Relaxed structures from a DFT study of Zn at the coincidence interface of Ru(0001) with bcc Ta(110)

They can include metastable forms and reference structures, such as a clean host or a free molecule. Learned potentials proposed many of the starting structures, and made any amorphous part.

A periodic cell (Ru83Ta40Zn), relaxed in r2SCAN with the first 22 atoms held:
124
Lattice="-4.0563 7.0257 0 -6.7605 -7.0257 0 -0.5443 -0.341 24.4468" pbc="T T T"
Ta -5.84 -5.061 20.402
Ta -8.843 -3.606 20.443
Ta -6.482 -2.196 20.449
Ta -9.472 -0.865 20.43
Ta -4.063 -0.865 20.43
Ta -7.08 0.648 20.432
Ta -1.671 0.648 20.432
Ta -4.488 1.965 20.402
Ta -7.491 3.42 20.443
Ta -5.131 4.83 20.449
Ru -6.695 -4.581 22.696
Ru -5.197 -2.349 22.712
Ru -7.977 -2.241 22.729
Ru -2.569 -2.241 22.729
Ru -9.255 0.135 22.736
Ru -3.846 0.135 22.736
Ru -7.994 2.344 22.735
Ru -2.585 2.344 22.735
Ru -5.344 2.445 22.696
Ru -3.846 4.677 22.712
Ru -6.494 -0.021 22.759
Ru -1.085 -0.021 22.759
Ru -6.051 -5.839 0.426
Ru -7.435 -3.498 0.417
Ru -4.722 -3.521 0.414
Ru -8.768 -1.152 0.418
Ru -6.051 -1.186 0.422
Ru -3.36 -1.152 0.42
Ru -7.382 1.166 0.443
Ru -4.699 1.187 0.427
Ru -1.975 1.165 0.444
Ru -6.083 3.527 0.42
Ru -3.37 3.503 0.413
Ru -4.698 5.84 0.427
Ru -6.072 -4.28 2.527
Ru -4.706 -1.953 2.523
Ru -7.418 -1.946 2.536
Ru -2.011 -1.946 2.526
Ru -8.763 0.398 2.526
Ru -6.056 0.388 2.533
Ru -3.357 0.397 2.529
Ru -0.648 0.388 2.531
Ru -7.421 2.735 2.53
Ru -4.721 2.746 2.532
Ru -2.013 2.736 2.525
Ru -3.354 5.072 2.521
Ru -6.074 -5.846 4.663
Ru -7.427 -3.512 4.671
Ru -4.722 -3.507 4.684
Ru -8.779 -1.163 4.669
Ru -6.069 -1.164 4.669
Ru -3.367 -1.165 4.673
Ru -7.427 1.178 4.678
Ru -4.719 1.182 4.67
Ru -2.021 1.174 4.669
Ru -6.074 3.518 4.682
Ru -3.372 3.519 4.677
Ru -4.721 5.861 4.67
Ru -6.069 -4.291 6.808
Ru -7.421 -1.951 6.808
Ru -4.716 -1.946 6.809
Ru -2.014 -1.948 6.816
Ru -8.788 0.405 6.8
Ru -6.084 0.409 6.804
Ru -3.38 0.391 6.823
Ru -0.679 0.406 6.814
Ru -7.443 2.742 6.835
Ru -4.719 2.738 6.829
Ru -2.034 2.74 6.812
Ru -3.379 5.079 6.803
Ru -8.773 -1.161 8.847
Ru -6.108 -5.846 8.918
Ru -7.434 -3.535 8.878
Ru -4.753 -3.481 8.949
Ru -6.065 -1.152 8.876
Ru -3.357 -1.178 8.915
Ru -7.466 1.175 8.932
Ru -4.752 1.162 8.929
Ru -2.057 1.202 8.932
Ru -6.081 3.504 8.929
Ru -3.376 3.542 8.937
Ru -4.728 5.875 8.918
Zn -7.326 -2.018 10.922
Ru -8.868 0.353 11.046
Ru -5.972 5.015 11.049
Ru -3.327 5.159 11.048
Ru -6.018 -4.39 11.129
Ru -4.669 -1.887 11.101
Ru -3.442 0.364 11.072
Ru -6.174 0.457 11.113
Ru -0.77 0.465 11.077
Ru -4.708 2.665 11.074
Ru -7.477 2.785 11.086
Ru -2.067 2.793 11.131
Ta -7.36 -4.328 13.377
Ta -4.914 -2.975 13.371
Ta -7.961 -1.473 13.361
Ta -2.577 -1.436 13.38
Ta -10.807 -0.137 13.383
Ta -5.397 -0.137 13.396
Ta -8.368 1.289 13.377
Ta -3.002 1.344 13.382
Ta -6.017 2.739 13.355
Ta -3.59 4.089 13.356
Ta -5.884 -5.008 15.735
Ta -8.855 -3.622 15.734
Ta -6.446 -2.207 15.725
Ta -9.393 -0.807 15.713
Ta -3.999 -0.798 15.736
Ta -4.543 2.031 15.739
Ta -7.493 3.407 15.733
Ta -5.087 4.825 15.734
Ta -6.952 0.586 15.756
Ta -1.545 0.593 15.752
Ta -7.374 -4.326 18.054
Ta -4.97 -2.9 18.069
Ta -7.926 -1.526 18.067
Ta -2.518 -1.517 18.072
Ta -10.914 -0.098 18.065
Ta -5.513 -0.093 18.071
Ta -8.468 1.307 18.076
Ta -3.061 1.309 18.076
Ta -6.024 2.707 18.054
Ta -3.616 4.123 18.071

A periodic cell (Ru83Ta40Zn), relaxed in r2SCAN with the first 22 atoms held:
124
Lattice="-4.0563 7.0257 0 -6.7605 -7.0257 0 -0.5443 -0.341 24.4468" pbc="T T T"
Ta -5.84 -5.061 20.402
Ta -8.843 -3.606 20.443
Ta -6.482 -2.196 20.449
Ta -9.472 -0.865 20.43
Ta -4.063 -0.865 20.43
Ta -7.08 0.648 20.432
Ta -1.671 0.648 20.432
Ta -4.488 1.965 20.402
Ta -7.491 3.42 20.443
Ta -5.131 4.83 20.449
Ru -6.695 -4.581 22.696
Ru -5.197 -2.349 22.712
Ru -7.977 -2.241 22.729
Ru -2.569 -2.241 22.729
Ru -9.255 0.135 22.736
Ru -3.846 0.135 22.736
Ru -7.994 2.344 22.735
Ru -2.585 2.344 22.735
Ru -5.344 2.445 22.696
Ru -3.846 4.677 22.712
Ru -6.494 -0.021 22.759
Ru -1.085 -0.021 22.759
Ru -6.046 -5.843 0.43
Ru -7.431 -3.505 0.424
Ru -4.717 -3.525 0.417
Ru -8.764 -1.157 0.42
Ru -6.046 -1.191 0.424
Ru -3.357 -1.156 0.418
Ru -7.377 1.16 0.441
Ru -4.694 1.182 0.436
Ru -1.97 1.16 0.442
Ru -6.079 3.523 0.419
Ru -3.366 3.499 0.411
Ru -4.693 5.835 0.424
Ru -6.064 -4.287 2.534
Ru -7.412 -1.955 2.526
Ru -4.698 -1.961 2.535
Ru -2.004 -1.953 2.523
Ru -8.757 0.389 2.53
Ru -6.047 0.381 2.537
Ru -3.348 0.389 2.533
Ru -0.638 0.38 2.533
Ru -7.412 2.727 2.538
Ru -4.713 2.739 2.535
Ru -2.006 2.727 2.538
Ru -3.346 5.066 2.524
Ru -6.062 -5.858 4.67
Ru -7.417 -3.519 4.682
Ru -4.709 -3.517 4.684
Ru -8.766 -1.176 4.679
Ru -6.062 -1.179 4.67
Ru -3.354 -1.183 4.668
Ru -7.42 1.166 4.666
Ru -4.71 1.168 4.686
Ru -2.002 1.164 4.668
Ru -6.066 3.513 4.676
Ru -3.356 3.512 4.671
Ru -4.706 5.85 4.681
Ru -6.062 -4.301 6.82
Ru -7.408 -1.962 6.81
Ru -4.707 -1.95 6.822
Ru -1.999 -1.964 6.81
Ru -8.771 0.382 6.822
Ru -6.073 0.394 6.777
Ru -3.365 0.376 6.779
Ru -0.665 0.394 6.816
Ru -7.419 2.725 6.827
Ru -4.713 2.72 6.787
Ru -2.017 2.728 6.83
Ru -3.358 5.071 6.815
Ru -6.089 -5.874 8.925
Ru -7.411 -3.524 8.922
Ru -4.725 -3.5 8.929
Ru -8.752 -1.204 8.909
Ru -6.062 -1.167 8.927
Ru -3.318 -1.222 8.922
Zn -4.744 1.145 8.941
Ru -7.458 1.176 8.946
Ru -2.044 1.18 8.929
Ru -6.079 3.505 8.934
Ru -3.369 3.534 8.933
Ru -4.714 5.857 8.926
Ru -7.309 -2.045 11.048
Ru -6.041 -4.367 11.074
Ru -4.685 -1.89 11.074
Ru -8.851 0.328 11.053
Ru -3.452 0.333 11.103
Ru -0.756 0.459 11.066
Ru -4.679 2.629 11.119
Ru -7.472 2.772 11.079
Ru -2.046 2.779 11.068
Ru -5.956 4.984 11.069
Ru -3.326 5.138 11.062
Ru -6.213 0.436 11.164
Ta -7.387 -4.282 13.346
Ta -3.622 4.071 13.35
Ta -4.976 -2.944 13.359
Ta -8.002 -1.428 13.358
Ta -2.608 -1.44 13.375
Ta -10.832 -0.138 13.373
Ta -5.41 -0.119 13.411
Ta -8.416 1.343 13.364
Ta -2.977 1.33 13.37
Ta -6.037 2.742 13.354
Ta -5.907 -4.987 15.723
Ta -8.864 -3.608 15.718
Ta -6.458 -2.19 15.732
Ta -9.422 -0.787 15.719
Ta -4.008 -0.789 15.737
Ta -1.553 0.601 15.745
Ta -4.551 2.035 15.727
Ta -7.514 3.417 15.727
Ta -5.101 4.83 15.735
Ta -6.972 0.61 15.75
Ta -7.381 -4.316 18.048
Ta -4.975 -2.898 18.069
Ta -7.935 -1.515 18.067
Ta -2.525 -1.517 18.072
Ta -10.926 -0.09 18.064
Ta -5.519 -0.088 18.071
Ta -8.477 1.314 18.071
Ta -3.067 1.312 18.073
Ta -6.028 2.71 18.051
Ta -3.621 4.13 18.068

A slab (Ru83Ta40Zn), relaxed in r2SCAN with the first 22 atoms held:
124
Lattice="-4.0563 7.0257 0 -6.7605 -7.0257 0 0 0 34.99" pbc="T T F"
Ta -5.84 -5.061 13.443
Ta -4.488 1.965 13.443
Ta -6.482 -2.196 13.49
Ta -9.472 -0.865 13.47
Ta -4.063 -0.865 13.47
Ta -7.08 0.648 13.472
Ta -1.671 0.648 13.472
Ta -7.491 3.42 13.483
Ta -2.083 3.42 13.483
Ta -5.131 4.83 13.49
Ru -6.695 -4.581 15.737
Ru -5.344 2.445 15.737
Ru -5.197 -2.349 15.753
Ru -7.977 -2.241 15.77
Ru -2.569 -2.241 15.77
Ru -6.494 -0.021 15.8
Ru -1.085 -0.021 15.8
Ru -9.255 0.135 15.776
Ru -3.846 0.135 15.776
Ru -7.994 2.344 15.776
Ru -2.585 2.344 15.776
Ru -3.846 4.677 15.753
Ta -7.411 -4.318 6.499
Ta -4.972 -2.914 6.499
Ta -7.948 -1.505 6.504
Ta -2.539 -1.504 6.504
Ta -5.511 -0.103 6.498
Ta -0.102 -0.103 6.499
Ta -8.49 1.304 6.502
Ta -3.081 1.304 6.502
Ta -6.059 2.708 6.499
Ta -3.621 4.112 6.499
Ta -5.919 -5.018 8.765
Ta -3.484 -3.614 8.759
Ta -6.462 -2.211 8.764
Ta -9.439 -0.806 8.764
Ta -4.032 -0.806 8.764
Ta -7.001 0.597 8.765
Ta -1.593 0.597 8.765
Ta -4.566 2.008 8.765
Ta -2.132 3.412 8.759
Ta -5.109 4.815 8.764
Ta -7.391 -4.324 11.09
Ta -4.984 -2.901 11.107
Ta -7.942 -1.517 11.108
Ta -2.534 -1.518 11.108
Ta -5.527 -0.097 11.109
Ta -0.119 -0.097 11.109
Ta -8.488 1.306 11.11
Ta -3.079 1.305 11.111
Ta -6.039 2.701 11.09
Ta -3.631 4.125 11.107
Ru -6.586 -6.181 17.917
Ru -5.257 -3.866 17.906
Ru -7.969 -3.842 17.913
Ru -9.304 -1.496 17.905
Ru -6.585 -1.53 17.917
Ru -3.895 -1.495 17.912
Ru -7.917 0.822 17.934
Ru -5.234 0.844 17.918
Ru -2.509 0.821 17.934
Ru -6.617 3.184 17.914
Ru -3.904 3.161 17.9
Ru -5.232 5.494 17.91
Ru -6.603 -4.625 20.027
Ru -7.95 -2.29 20.014
Ru -5.237 -2.297 20.015
Ru -2.539 -2.29 20.014
Ru -6.585 0.046 20.026
Ru -1.175 0.046 20.023
Ru -9.295 0.053 20.019
Ru -3.885 0.053 20.02
Ru -7.949 2.392 20.022
Ru -5.249 2.402 20.019
Ru -2.539 2.393 20.016
Ru -3.884 4.73 20.028
Ru -6.592 -6.193 22.17
Ru -7.947 -3.852 22.176
Ru -5.243 -3.851 22.163
Ru -9.3 -1.51 22.158
Ru -6.591 -1.51 22.154
Ru -3.89 -1.507 22.156
Ru -7.945 0.833 22.156
Ru -5.241 0.831 22.155
Ru -2.536 0.831 22.154
Ru -6.594 3.173 22.173
Ru -3.89 3.175 22.16
Ru -5.239 5.516 22.154
Ru -6.596 -4.634 24.316
Ru -7.944 -2.287 24.303
Ru -5.242 -2.288 24.299
Ru -2.536 -2.288 24.3
Ru -6.595 0.049 24.306
Ru -9.295 0.051 24.302
Ru -3.886 0.05 24.309
Ru -1.188 0.053 24.3
Ru -7.942 2.395 24.306
Ru -5.241 2.395 24.3
Ru -2.538 2.391 24.299
Ru -3.889 4.736 24.313
Ru -6.592 -6.197 26.439
Ru -5.241 -3.853 26.435
Ru -7.949 -3.849 26.441
Ru -9.313 -1.518 26.415
Ru -6.586 -1.507 26.445
Ru -3.896 -1.514 26.441
Ru -7.943 0.836 26.439
Ru -5.241 0.835 26.43
Ru -2.541 0.831 26.442
Ru -6.594 3.178 26.44
Ru -3.886 3.189 26.407
Ru -5.225 5.513 26.41
Ru -6.589 -4.63 28.491
Ru -7.925 -2.288 28.484
Ru -5.245 -2.291 28.482
Ru -2.549 -2.27 28.48
Ru -3.903 0.044 28.476
Ru -9.276 0.078 28.485
Ru -6.57 0.088 28.478
Ru -1.217 0.089 28.484
Ru -7.96 2.367 28.485
Ru -5.253 2.369 28.48
Ru -2.508 2.352 28.485
Zn -3.886 4.735 28.716

A slab (Ru84Ta40Zn), relaxed in r2SCAN with the first 22 atoms held:
125
Lattice="-4.0563 7.0257 0 -6.7605 -7.0257 0 0 0 34.99" pbc="T T F"
Ta -5.84 -5.061 13.443
Ta -4.488 1.965 13.443
Ta -6.482 -2.196 13.49
Ta -9.472 -0.865 13.47
Ta -4.063 -0.865 13.47
Ta -7.08 0.648 13.472
Ta -1.671 0.648 13.472
Ta -7.491 3.42 13.483
Ta -2.083 3.42 13.483
Ta -5.131 4.83 13.49
Ru -6.695 -4.581 15.737
Ru -5.344 2.445 15.737
Ru -5.197 -2.349 15.753
Ru -7.977 -2.241 15.77
Ru -2.569 -2.241 15.77
Ru -6.494 -0.021 15.8
Ru -1.085 -0.021 15.8
Ru -9.255 0.135 15.776
Ru -3.846 0.135 15.776
Ru -7.994 2.344 15.776
Ru -2.585 2.344 15.776
Ru -3.846 4.677 15.753
Zn -5.905 -4.993 4.499
Ta -7.49 -4.275 6.507
Ta -4.976 -2.935 6.458
Ta -7.948 -1.509 6.466
Ta -2.54 -1.504 6.484
Ta -5.507 -0.098 6.489
Ta -0.1 -0.079 6.457
Ta -8.416 1.251 6.514
Ta -3.097 1.3 6.485
Ta -6.049 2.711 6.482
Ta -3.629 4.106 6.489
Ta -5.92 -5.019 8.751
Ta -3.483 -3.618 8.752
Ta -6.457 -2.212 8.761
Ta -9.445 -0.807 8.761
Ta -4.023 -0.81 8.755
Ta -6.982 0.581 8.799
Ta -1.596 0.6 8.757
Ta -4.567 2.007 8.777
Ta -2.153 3.426 8.793
Ta -5.118 4.817 8.756
Ta -7.386 -4.329 11.09
Ta -4.983 -2.907 11.104
Ta -7.942 -1.518 11.111
Ta -2.535 -1.519 11.106
Ta -5.523 -0.105 11.107
Ta -0.12 -0.093 11.105
Ta -8.494 1.307 11.112
Ta -3.08 1.305 11.113
Ta -6.042 2.698 11.093
Ta -3.636 4.13 11.106
Ru -6.587 -6.181 17.916
Ru -5.257 -3.866 17.904
Ru -7.969 -3.842 17.913
Ru -9.304 -1.496 17.91
Ru -6.586 -1.53 17.915
Ru -3.895 -1.495 17.91
Ru -7.917 0.821 17.934
Ru -5.235 0.844 17.916
Ru -2.509 0.821 17.934
Ru -6.617 3.185 17.913
Ru -3.905 3.16 17.905
Ru -5.234 5.495 17.916
Ru -6.602 -4.624 20.022
Ru -7.949 -2.289 20.017
Ru -5.237 -2.295 20.016
Ru -2.541 -2.289 20.018
Ru -6.585 0.045 20.026
Ru -1.177 0.045 20.026
Ru -9.294 0.053 20.022
Ru -3.886 0.053 20.022
Ru -7.95 2.393 20.02
Ru -5.25 2.402 20.022
Ru -2.541 2.393 20.02
Ru -3.885 4.73 20.016
Ru -6.593 -6.192 22.157
Ru -7.947 -3.853 22.162
Ru -5.243 -3.851 22.162
Ru -9.299 -1.509 22.159
Ru -6.593 -1.511 22.156
Ru -3.891 -1.509 22.159
Ru -7.945 0.831 22.158
Ru -5.241 0.833 22.157
Ru -2.537 0.831 22.158
Ru -6.595 3.173 22.162
Ru -3.891 3.175 22.162
Ru -5.24 5.515 22.156
Ru -6.594 -4.631 24.306
Ru -7.946 -2.289 24.304
Ru -5.241 -2.289 24.304
Ru -2.537 -2.289 24.304
Ru -9.297 0.052 24.305
Ru -6.594 0.052 24.305
Ru -3.889 0.052 24.305
Ru -1.186 0.052 24.305
Ru -7.946 2.395 24.305
Ru -5.242 2.395 24.306
Ru -2.538 2.395 24.305
Ru -3.889 4.737 24.304
Ru -6.595 -6.192 26.437
Ru -7.947 -3.851 26.439
Ru -5.242 -3.851 26.438
Ru -9.298 -1.508 26.44
Ru -6.594 -1.509 26.44
Ru -3.89 -1.508 26.44
Ru -7.947 0.833 26.44
Ru -5.243 0.833 26.437
Ru -2.538 0.833 26.44
Ru -6.595 3.175 26.439
Ru -3.89 3.175 26.438
Ru -5.242 5.516 26.44
Ru -6.594 -4.631 28.483
Ru -7.947 -2.289 28.483
Ru -5.243 -2.289 28.483
Ru -2.538 -2.289 28.483
Ru -9.301 0.052 28.483
Ru -6.596 0.051 28.483
Ru -3.892 0.052 28.483
Ru -1.187 0.051 28.483
Ru -7.947 2.394 28.483
Ru -5.242 2.395 28.483
Ru -2.538 2.394 28.483
Ru -3.891 4.737 28.483

A slab (Ru84Ta40Zn), relaxed in r2SCAN with the first 22 atoms held:
125
Lattice="-4.0563 7.0257 0 -6.7605 -7.0257 0 0 0 34.99" pbc="T T F"
Ta -5.84 -5.061 13.443
Ta -4.488 1.965 13.443
Ta -6.482 -2.196 13.49
Ta -9.472 -0.865 13.47
Ta -4.063 -0.865 13.47
Ta -7.08 0.648 13.472
Ta -1.671 0.648 13.472
Ta -7.491 3.42 13.483
Ta -2.083 3.42 13.483
Ta -5.131 4.83 13.49
Ru -6.695 -4.581 15.737
Ru -5.344 2.445 15.737
Ru -5.197 -2.349 15.753
Ru -7.977 -2.241 15.77
Ru -2.569 -2.241 15.77
Ru -6.494 -0.021 15.8
Ru -1.085 -0.021 15.8
Ru -9.255 0.135 15.776
Ru -3.846 0.135 15.776
Ru -7.994 2.344 15.776
Ru -2.585 2.344 15.776
Ru -3.846 4.677 15.753
Ta -7.412 -4.32 6.498
Ta -4.973 -2.915 6.498
Ta -7.949 -1.506 6.504
Ta -2.54 -1.506 6.504
Ta -5.511 -0.104 6.498
Ta -0.103 -0.104 6.498
Ta -8.49 1.303 6.501
Ta -3.082 1.303 6.501
Ta -6.06 2.706 6.498
Ta -3.621 4.111 6.498
Ta -5.918 -5.018 8.765
Ta -3.484 -3.614 8.759
Ta -6.462 -2.211 8.764
Ta -9.44 -0.806 8.764
Ta -4.031 -0.806 8.764
Ta -7.002 0.597 8.765
Ta -1.593 0.597 8.764
Ta -4.566 2.008 8.765
Ta -2.132 3.412 8.759
Ta -5.11 4.814 8.764
Ta -7.392 -4.326 11.09
Ta -4.983 -2.902 11.107
Ta -7.943 -1.519 11.108
Ta -2.534 -1.519 11.108
Ta -5.527 -0.098 11.108
Ta -0.119 -0.098 11.108
Ta -8.488 1.304 11.11
Ta -3.08 1.304 11.11
Ta -6.04 2.7 11.09
Ta -3.631 4.123 11.107
Ru -6.587 -6.182 17.916
Ru -5.257 -3.866 17.905
Ru -7.969 -3.842 17.913
Ru -9.303 -1.496 17.911
Ru -6.585 -1.531 17.916
Ru -3.895 -1.496 17.911
Ru -7.917 0.821 17.933
Ru -5.235 0.844 17.916
Ru -2.509 0.821 17.934
Ru -6.618 3.184 17.912
Ru -3.905 3.16 17.905
Ru -5.234 5.495 17.916
Ru -6.602 -4.625 20.021
Ru -7.95 -2.289 20.017
Ru -5.237 -2.296 20.015
Ru -2.541 -2.289 20.019
Ru -6.586 0.044 20.026
Ru -1.177 0.044 20.027
Ru -9.295 0.052 20.023
Ru -3.885 0.052 20.023
Ru -7.95 2.392 20.019
Ru -5.25 2.401 20.021
Ru -2.542 2.391 20.02
Ru -3.886 4.73 20.016
Ru -6.592 -6.193 22.154
Ru -7.947 -3.854 22.161
Ru -5.242 -3.852 22.159
Ru -9.3 -1.509 22.157
Ru -6.592 -1.51 22.154
Ru -3.892 -1.509 22.157
Ru -7.944 0.832 22.159
Ru -5.242 0.833 22.157
Ru -2.538 0.831 22.157
Ru -6.595 3.171 22.163
Ru -3.892 3.174 22.159
Ru -5.241 5.514 22.155
Ru -6.595 -4.632 24.303
Ru -7.947 -2.29 24.3
Ru -5.241 -2.289 24.301
Ru -2.537 -2.291 24.307
Ru -9.297 0.051 24.309
Ru -6.594 0.051 24.311
Ru -3.889 0.052 24.308
Ru -1.185 0.051 24.303
Ru -7.946 2.394 24.311
Ru -5.243 2.394 24.312
Ru -2.537 2.394 24.302
Ru -3.89 4.738 24.302
Ru -6.597 -6.194 26.439
Ru -7.948 -3.853 26.445
Ru -5.248 -3.849 26.435
Ru -9.3 -1.509 26.443
Ru -6.595 -1.517 26.437
Ru -3.886 -1.507 26.439
Ru -7.948 0.832 26.436
Ru -5.242 0.832 26.435
Ru -2.535 0.832 26.44
Ru -6.595 3.176 26.437
Ru -3.885 3.177 26.433
Ru -5.243 5.519 26.441
Ru -6.595 -4.636 28.484
Ru -7.949 -2.29 28.484
Ru -5.238 -2.286 28.479
Ru -2.538 -2.293 28.488
Ru -6.598 0.001 28.495
Ru -9.296 0.056 28.489
Ru -3.892 0.054 28.488
Ru -1.187 0.051 28.483
Ru -7.991 2.416 28.496
Ru -5.196 2.422 28.495
Ru -2.541 2.387 28.484
Ru -3.892 4.742 28.482
Zn -6.59 1.613 30.484
